Relaxed structures: F-43m InSb(110) on Pnma Sb2Se3(100)

3 cells of InSb(110) on 2 of Sb2Se3(100), with [1-1-2] along [010]; the film is strained by +2.9% and −0.1% in the plane and −0.8% along its normal. The learned potential PET-MAD placed the film on the substrate, for up to three pairs of terminations. DFT then relaxed up to 6 Å on each side of the interface, with the rest of the substrate held and the rest of the film rigid, and the same atoms of each slab alone.

The strained slab of F-43m InSb(110) alone (30 In and 30 Sb atoms), relaxed in r2SCAN+rVV10:
60
Lattice="7.983 0 0 0 11.6356 0 0 0 34.56" pbc="T T F"
Sb 3.634 0.074 6.748
Sb 0.976 3.954 6.746
Sb 6.296 7.829 6.747
In 6.522 5.128 7.547
In 3.859 9.006 7.545
In 1.2 1.253 7.551
In 4.767 0.952 9.215
In 2.107 4.829 9.214
In 7.429 8.709 9.214
Sb 4.763 3.823 9.294
Sb 2.102 7.701 9.294
Sb 7.422 11.58 9.296
In 0.803 0.989 11.558
Sb 0.796 3.862 11.558
In 6.125 4.867 11.558
Sb 6.118 7.741 11.558
In 3.464 8.746 11.558
Sb 3.457 11.619 11.558
In 4.794 0.989 13.847
Sb 4.787 3.862 13.847
In 2.133 4.867 13.847
Sb 2.126 7.741 13.847
In 7.455 8.746 13.847
Sb 7.448 11.619 13.847
In 0.803 0.989 16.137
Sb 0.796 3.862 16.136
In 6.125 4.867 16.137
Sb 6.118 7.741 16.136
In 3.464 8.746 16.137
Sb 3.457 11.619 16.136
In 4.794 0.989 18.425
Sb 4.787 3.862 18.425
In 2.133 4.867 18.425
Sb 2.126 7.741 18.425
In 7.455 8.746 18.425
Sb 7.448 11.619 18.425
In 0.803 0.989 20.715
Sb 0.796 3.862 20.714
In 6.125 4.867 20.715
Sb 6.118 7.741 20.714
In 3.464 8.746 20.715
Sb 3.457 11.619 20.714
In 4.794 0.989 23.004
Sb 4.787 3.862 23.003
In 2.133 4.867 23.004
Sb 2.126 7.741 23.003
In 7.455 8.746 23.004
Sb 7.448 11.619 23.003
In 0.763 0.966 25.344
Sb 0.756 3.837 25.266
In 6.085 4.844 25.344
Sb 6.078 7.715 25.266
In 3.424 8.723 25.344
Sb 3.417 11.594 25.266
In 5.171 1.279 27.007
In 2.51 5.158 27.007
In 7.832 9.036 27.007
Sb 7.604 0.101 27.814
Sb 4.944 3.979 27.814
Sb 2.283 7.858 27.814
